Relaxed structures: Pt2Ga3 with Ag on 4 of 8 Pt sites and Al on 2 of 12 Ga sites

The cell and atoms relaxed within their starting symmetry. The learned potential PET-MAD chose the sites of any additives.

The crystal (Ag2AlGa5Pt2), relaxed in r2SCAN:
{"group": "Cm", "cell": {"a": 12.871, "b": 4.368, "c": 7.58, "beta": 125.95}, "sites": [["Ag", "2a", 0.0859, 0, 0.4201], ["Ag", "2a", 0.0864, 0.5, 0.9182], ["Al", "2a", 0.4669, 0.5, 0.9672], ["Ga", "2a", 0.1883, 0.5, 0.3526], ["Ga", "2a", 0.189, 0, 0.8558], ["Ga", "2a", 0.3278, 0, 0.6651], ["Ga", "2a", 0.3281, 0.5, 0.158], ["Ga", "2a", 0.4621, 0, 0.4622], ["Pt", "2a", 0.4301, 0.5, 0.6028], ["Pt", "2a", 0.4355, 0, 0.098]]}
